Relaxed structures: R-3m SmSI(0001) on P-31m InSiTe3(0001)

7 cells of SmSI(0001) on 3 of InSiTe3(0001), with [1-540] along [1-100]; the film is strained by +1.7% and +1.7% in the plane and −1.1% along its normal. The learned potential PET-MAD placed the film on the substrate, for up to three pairs of terminations. DFT then relaxed up to 6 Å on each side of the interface, with the rest of the substrate held and the rest of the film rigid, and the same atoms of each slab alone.

The interface (28 I, 24 In, 28 S, 24 Si, 28 Sm and 72 Te atoms), relaxed in r2SCAN+rVV10:
204
Lattice="0 12.2628 0 -10.6199 -6.1314 0 0 0 60.48" pbc="T T F"
Te -9.421 -4.061 6.766
Te -5.884 -2.082 6.764
Te -9.483 -0.005 6.766
Te -2.403 -0.005 6.766
Te -5.881 2.07 6.766
Te -9.424 4.049 6.764
Te -2.344 4.049 6.764
Te -5.943 6.126 6.766
Te -2.341 8.202 6.766
Si -7.083 -0.005 7.505
Si -3.543 6.126 7.505
Si -0.003 12.258 7.505
In -7.079 -4.085 8.655
In -10.618 -2.044 8.655
In -3.539 2.046 8.655
In -7.078 4.087 8.655
In 0.001 8.177 8.655
In -3.538 10.218 8.655
Si -7.08 0 9.804
Si 0 0 9.804
Si -3.54 6.132 9.804
Te -8.279 -2.077 10.544
Te -4.682 0 10.544
Te -8.279 2.077 10.544
Te -1.199 2.077 10.544
Te -4.739 4.055 10.544
Te -8.222 6.131 10.544
Te -1.142 6.131 10.544
Te -4.739 8.208 10.544
Te -1.199 10.186 10.544
Te -9.421 -4.055 13.955
Te -5.881 -2.077 13.955
Te -9.478 0 13.955
Te -2.398 0 13.955
Te -5.881 2.077 13.955
Te -9.421 4.055 13.955
Te -2.341 4.055 13.955
Te -5.938 6.131 13.955
Te -2.341 8.208 13.955
Si -7.08 0 14.697
Si 0 0 14.697
Si -3.54 6.131 14.697
In -7.08 -4.088 15.853
In -3.54 -2.044 15.853
In -3.54 2.044 15.853
In -7.08 4.088 15.853
In 0 4.088 15.853
In 0 8.175 15.853
Si -7.08 0 17.008
Si 0 0 17.008
Si -3.54 6.131 17.008
Te -8.279 -2.077 17.75
Te -4.682 0 17.75
Te -8.279 2.077 17.75
Te -1.199 2.077 17.75
Te -4.739 4.055 17.75
Te -8.222 6.131 17.75
Te -1.142 6.131 17.75
Te -4.739 8.208 17.75
Te -1.199 10.186 17.75
Te -9.421 -4.055 21.161
Te -5.881 -2.077 21.161
Te -9.478 0 21.161
Te -2.398 0 21.161
Te -5.881 2.077 21.161
Te -9.421 4.055 21.161
Te -2.341 4.055 21.161
Te -5.938 6.131 21.161
Te -2.341 8.208 21.161
Si -7.08 0 21.903
Si 0 0 21.903
Si -3.54 6.131 21.903
In -7.08 -4.088 23.059
In -3.54 -2.044 23.059
In -3.54 2.044 23.059
In -7.08 4.088 23.059
In 0 4.088 23.059
In 0 8.175 23.059
Si -7.08 0 24.215
Si 0 0 24.215
Si -3.54 6.131 24.215
Te -8.279 -2.077 24.957
Te -4.682 0 24.957
Te -8.279 2.077 24.957
Te -1.199 2.077 24.957
Te -4.739 4.055 24.957
Te -8.222 6.131 24.957
Te -1.142 6.131 24.957
Te -4.739 8.208 24.957
Te -1.199 10.186 24.957
Te -9.423 -4.036 28.313
Te -5.878 -2.081 28.318
Te -9.493 -0.009 28.298
Te -2.397 -0.006 28.316
Te -5.869 2.061 28.272
Te -9.438 4.062 28.282
Te -2.325 4.059 28.302
Te -5.927 6.153 28.287
Te -2.346 8.221 28.315
Si -10.613 -6.12 29.045
Si -7.091 0.002 29.025
Si -3.533 6.131 29.04
In -7.072 4.093 30.121
In -7.078 -4.071 30.205
In -3.539 -2.042 30.226
In -3.527 2.036 30.18
In -0.003 4.092 30.224
In -0.012 8.181 30.184
Si -7.098 0.014 31.334
Si -10.602 6.14 31.356
Si -3.538 6.124 31.352
Te -8.288 2.12 32.018
Te -4.74 4.022 32.029
Te -8.183 6.137 32.048
Te -8.29 -2.055 32.104
Te -4.706 0.004 32.084
Te -1.196 2.071 32.105
Te -1.143 6.142 32.1
Te -4.728 8.198 32.11
Te -1.187 10.203 32.104
I -6.393 -2.932 35.786
I -3.334 0.581 35.799
I -7.89 1.417 35.816
I -0.318 4.074 35.779
I -4.882 4.981 35.81
I -9.46 5.811 35.792
I -1.851 8.436 35.785
Sm -8.924 -3.808 37.752
Sm -5.884 -0.309 37.758
Sm -10.439 0.562 37.754
Sm -2.847 3.198 37.755
Sm -7.406 4.072 37.758
Sm -4.372 7.578 37.755
Sm -1.336 11.079 37.755
S -3.863 -2.06 38.464
S -8.415 -1.188 38.468
S -0.828 1.446 38.468
S -5.377 2.323 38.462
S -9.933 3.191 38.461
S -2.345 5.824 38.466
S -6.906 6.701 38.463
S -8.921 -3.812 40.534
S -5.887 -0.308 40.534
S -10.438 0.568 40.534
S -2.852 3.195 40.534
S -7.404 4.071 40.534
S -4.37 7.575 40.534
S -1.335 11.079 40.534
Sm -3.864 -2.059 41.255
Sm -8.416 -1.184 41.255
Sm -0.83 1.444 41.255
Sm -5.381 2.32 41.255
Sm -9.933 3.196 41.255
Sm -2.347 5.824 41.255
Sm -6.899 6.7 41.255
I -6.392 -2.935 43.238
I -3.358 0.569 43.238
I -7.909 1.445 43.238
I -0.324 4.072 43.238
I -4.875 4.948 43.238
I -9.427 5.824 43.238
I -1.841 8.452 43.238
I -8.921 -3.811 46.546
I -5.886 -0.307 46.546
I -10.438 0.569 46.546
I -2.852 3.196 46.546
I -7.404 4.072 46.546
I -4.369 7.576 46.546
I -1.335 11.08 46.546
Sm -3.864 -2.06 48.526
Sm -8.415 -1.184 48.526
Sm -0.829 1.444 48.526
Sm -5.381 2.32 48.526
Sm -9.932 3.196 48.526
Sm -2.346 5.824 48.526
Sm -6.898 6.699 48.526
S -6.392 -2.936 49.249
S -3.358 0.568 49.249
S -7.909 1.444 49.249
S -0.323 4.072 49.249
S -4.875 4.948 49.249
S -9.426 5.823 49.249
S -1.841 8.451 49.249
S -3.864 -2.06 51.264
S -8.415 -1.184 51.264
S -0.83 1.444 51.264
S -5.381 2.319 51.264
S -9.932 3.195 51.264
S -2.347 5.823 51.264
S -6.898 6.699 51.264
Sm -6.393 -2.938 51.945
Sm -3.359 0.565 51.945
Sm -7.91 1.441 51.945
Sm -0.325 4.069 51.945
Sm -4.876 4.945 51.945
Sm -9.427 5.821 51.945
Sm -1.842 8.449 51.945
I -8.922 -3.812 53.852
I -5.887 -0.309 53.852
I -10.439 0.567 53.852
I -2.853 3.195 53.852
I -7.404 4.071 53.852
I -4.37 7.575 53.852
I -1.336 11.078 53.852

The strained slab of R-3m SmSI(0001) alone (28 I, 28 S and 28 Sm atoms), relaxed in r2SCAN+rVV10:
84
Lattice="0 12.2628 0 -10.6199 -6.1314 0 0 0 32" pbc="T T F"
I -6.393 -2.935 6.892
I -3.358 0.569 6.892
I -7.91 1.444 6.892
I -0.324 4.072 6.892
I -4.875 4.948 6.892
I -9.427 5.824 6.892
I -1.841 8.452 6.892
Sm -8.921 -3.811 8.857
Sm -5.887 -0.307 8.857
Sm -10.438 0.568 8.857
Sm -2.853 3.196 8.857
Sm -7.404 4.072 8.857
Sm -4.37 7.576 8.857
Sm -1.335 11.079 8.857
S -3.864 -2.059 9.571
S -8.415 -1.183 9.571
S -0.83 1.444 9.571
S -5.381 2.32 9.571
S -9.932 3.196 9.571
S -2.347 5.824 9.571
S -6.898 6.7 9.571
S -8.92 -3.811 11.643
S -5.886 -0.308 11.643
S -10.438 0.568 11.643
S -2.852 3.196 11.643
S -7.403 4.072 11.643
S -4.369 7.576 11.643
S -1.335 11.079 11.643
Sm -3.864 -2.059 12.365
Sm -8.415 -1.183 12.365
Sm -0.83 1.445 12.365
Sm -5.381 2.321 12.365
Sm -9.932 3.197 12.365
Sm -2.347 5.824 12.365
Sm -6.898 6.7 12.365
I -6.392 -2.934 14.347
I -3.357 0.569 14.347
I -7.909 1.445 14.347
I -0.323 4.073 14.347
I -4.875 4.949 14.347
I -9.426 5.825 14.347
I -1.84 8.452 14.347
I -8.92 -3.81 17.656
I -5.886 -0.307 17.656
I -10.437 0.569 17.656
I -2.852 3.197 17.656
I -7.403 4.073 17.656
I -4.369 7.577 17.656
I -1.334 11.08 17.656
Sm -3.863 -2.059 19.636
Sm -8.414 -1.183 19.636
Sm -0.829 1.444 19.636
Sm -5.38 2.32 19.636
Sm -9.931 3.196 19.636
Sm -2.346 5.824 19.636
Sm -6.897 6.7 19.636
S -6.391 -2.935 20.358
S -3.357 0.569 20.358
S -7.909 1.445 20.358
S -0.323 4.072 20.358
S -4.874 4.948 20.358
S -9.426 5.824 20.358
S -1.84 8.452 20.358
S -3.863 -2.059 22.374
S -8.415 -1.184 22.374
S -0.829 1.444 22.374
S -5.38 2.32 22.374
S -9.932 3.196 22.374
S -2.346 5.824 22.374
S -6.898 6.7 22.374
Sm -6.393 -2.938 23.055
Sm -3.358 0.566 23.055
Sm -7.91 1.442 23.055
Sm -0.324 4.07 23.055
Sm -4.875 4.946 23.055
Sm -9.427 5.822 23.055
Sm -1.841 8.449 23.055
I -8.921 -3.812 24.962
I -5.887 -0.308 24.962
I -10.438 0.568 24.962
I -2.853 3.196 24.962
I -7.404 4.072 24.962
I -4.37 7.575 24.962
I -1.335 11.079 24.962
